Relaxed structures: Pm-3m BaZrO3(110) on Fd-3m Ge(100)

2 cells of BaZrO3(110) on 3 of Ge(100), with [001] along [011]; the film is strained by +1.2% and −4.6% in the plane and +1.0% along its normal. The learned potential PET-MAD placed the film on the substrate, for up to three pairs of terminations. DFT then relaxed up to 6 Å on each side of the interface, with the rest of the substrate held and the rest of the film rigid, and the same atoms of each slab alone.

The interface (14 Ba, 48 Ge, 6 H, 42 O and 14 Zr atoms), relaxed in r2SCAN+rVV10:
124
Lattice="4.0008 0 0 0 12.0024 0 0 0 57.6" pbc="T T F"
H 1.194 2.016 6.834
H 2.812 2.007 6.839
H 1.194 6.016 6.834
H 2.812 6.008 6.839
H 1.194 10.017 6.834
H 2.812 10.009 6.839
Ge 0.005 2.009 7.779
Ge 0.005 6.01 7.779
Ge 0.005 10.011 7.779
Ge 0.003 0.008 9.156
Ge 0.003 4.009 9.156
Ge 0.003 8.01 9.156
Ge 2.004 0.005 10.565
Ge 2.004 4.005 10.565
Ge 2.004 8.006 10.565
Ge 2.001 2.004 11.986
Ge 2.001 6.005 11.986
Ge 2.001 10.006 11.986
Ge 0 2 13.403
Ge 0 6.001 13.403
Ge 0 10.002 13.403
Ge 0 0 14.817
Ge 0 4.001 14.817
Ge 0 8.002 14.817
Ge 2 0 16.232
Ge 2 4.001 16.232
Ge 2 8.002 16.232
Ge 2 2 17.646
Ge 2 6.001 17.646
Ge 2 10.002 17.646
Ge 0 2 19.061
Ge 0 6.001 19.061
Ge 0 10.002 19.061
Ge 0 0 20.475
Ge 0 4.001 20.475
Ge 0 8.002 20.475
Ge 2 0 21.89
Ge 2 4.001 21.89
Ge 2 8.002 21.89
Ge 2 2 23.304
Ge 2 6.001 23.304
Ge 2 10.002 23.304
Ge 0.002 1.96 24.744
Ge 3.99 5.978 24.666
Ge 0.008 10.036 24.77
Ge 3.985 4.013 26.081
Ge 0.024 7.95 26.067
Ge 0.093 0.008 26.306
Ge 1.975 4.04 27.504
Ge 2.026 7.806 27.492
Ge 2.128 0.158 27.857
Ge 1.59 9.857 28.703
Ge 1.105 2.259 28.957
Ge 1.927 5.949 29.039
O 1.859 9.284 30.481
O 1.899 2.981 30.601
Ba 3.858 7.703 31.418
Zr 1.873 4.659 31.715
O 3.868 11.144 31.654
Ba 3.845 1.807 31.851
O 3.876 4.919 31.929
Zr 1.87 10.759 31.885
O 1.873 6.452 33.112
O 1.863 0.403 33.219
O 1.874 9.45 33.327
O 1.869 3.41 33.356
Ba 3.869 4.83 34.717
Zr 1.869 7.774 34.701
Zr 1.865 1.836 34.781
O 3.866 1.843 34.795
O 3.87 7.922 34.791
Ba 3.868 10.802 34.847
O 1.866 0.341 36.248
O 1.866 6.342 36.248
O 1.868 3.337 36.251
O 1.868 9.338 36.251
Ba 3.868 1.839 37.747
Zr 1.867 4.84 37.746
O 3.867 4.84 37.747
Ba 3.868 7.84 37.747
Zr 1.867 10.842 37.746
O 3.867 10.841 37.747
O 1.868 0.336 39.247
O 1.866 3.341 39.243
O 1.868 6.338 39.247
O 1.866 9.342 39.243
Zr 1.867 1.84 40.741
O 3.867 1.839 40.742
Ba 3.868 4.84 40.742
Zr 1.867 7.841 40.741
O 3.867 7.841 40.742
Ba 3.868 10.841 40.742
O 1.866 0.341 42.239
O 1.868 3.337 42.242
O 1.866 6.342 42.239
O 1.868 9.338 42.242
Ba 3.868 1.839 43.738
Zr 1.867 4.84 43.737
O 3.867 4.84 43.737
Ba 3.868 7.84 43.738
Zr 1.867 10.842 43.737
O 3.867 10.841 43.737
O 1.868 0.336 45.238
O 1.866 3.341 45.234
O 1.868 6.338 45.238
O 1.866 9.342 45.234
Ba 3.868 4.795 46.696
Ba 3.868 10.796 46.696
Zr 1.867 1.774 46.752
O 3.868 1.944 46.767
Zr 1.867 7.775 46.752
O 3.868 7.945 46.767
O 1.871 3.47 48.122
O 1.871 9.471 48.122
O 1.865 0.395 48.294
O 1.865 6.397 48.294
Ba 3.865 1.737 49.783
Zr 1.868 4.574 49.764
Ba 3.865 7.738 49.783
Zr 1.868 10.575 49.764
O 3.868 5.097 50.017
O 3.868 11.099 50.017
O 1.866 2.978 50.826
O 1.866 8.98 50.826

The strained slab of Pm-3m BaZrO3(110) alone (14 Ba, 42 O and 14 Zr atoms), relaxed in r2SCAN+rVV10:
70
Lattice="4.0008 0 0 0 12.0024 0 0 0 33.6" pbc="T T F"
O 1.855 2.949 6.723
O 1.855 8.95 6.723
O 3.855 5.06 7.533
O 3.855 11.061 7.533
Ba 3.855 1.699 7.75
Zr 1.855 4.544 7.782
Ba 3.855 7.7 7.75
Zr 1.855 10.545 7.782
O 1.855 0.344 9.251
O 1.855 6.345 9.251
O 1.855 3.425 9.423
O 1.855 9.426 9.423
Zr 1.855 1.736 10.789
O 3.855 1.897 10.777
Ba 3.855 4.753 10.837
Zr 1.855 7.738 10.789
O 3.855 7.898 10.776
Ba 3.855 10.754 10.837
O 1.854 0.298 12.306
O 1.856 3.295 12.31
O 1.854 6.3 12.306
O 1.856 9.296 12.31
Ba 3.855 1.797 13.806
Zr 1.855 4.798 13.804
O 3.855 4.798 13.805
Ba 3.855 7.798 13.806
Zr 1.855 10.8 13.804
O 3.855 10.799 13.805
O 1.856 0.294 15.305
O 1.854 3.299 15.301
O 1.856 6.295 15.305
O 1.854 9.3 15.301
Zr 1.855 1.798 16.8
O 3.855 1.797 16.8
Ba 3.855 4.798 16.801
Zr 1.855 7.799 16.8
O 3.855 7.798 16.8
Ba 3.855 10.799 16.801
O 1.854 0.298 18.297
O 1.856 3.295 18.301
O 1.854 6.3 18.297
O 1.856 9.296 18.301
Ba 3.855 1.797 19.796
Zr 1.855 4.798 19.795
O 3.855 4.798 19.796
Ba 3.855 7.798 19.796
Zr 1.855 10.8 19.795
O 3.855 10.799 19.796
O 1.856 0.294 21.296
O 1.854 3.299 21.293
O 1.856 6.295 21.296
O 1.854 9.3 21.293
Zr 1.855 1.732 22.81
O 3.855 1.902 22.826
Ba 3.856 4.753 22.754
Zr 1.855 7.733 22.81
O 3.855 7.903 22.826
Ba 3.856 10.754 22.754
O 1.858 3.428 24.18
O 1.858 9.429 24.18
O 1.853 0.353 24.352
O 1.853 6.355 24.352
Ba 3.853 1.695 25.841
Zr 1.856 4.532 25.823
Ba 3.853 7.696 25.841
Zr 1.856 10.533 25.823
O 3.856 5.055 26.075
O 3.856 11.056 26.075
O 1.854 2.936 26.884
O 1.854 8.937 26.884
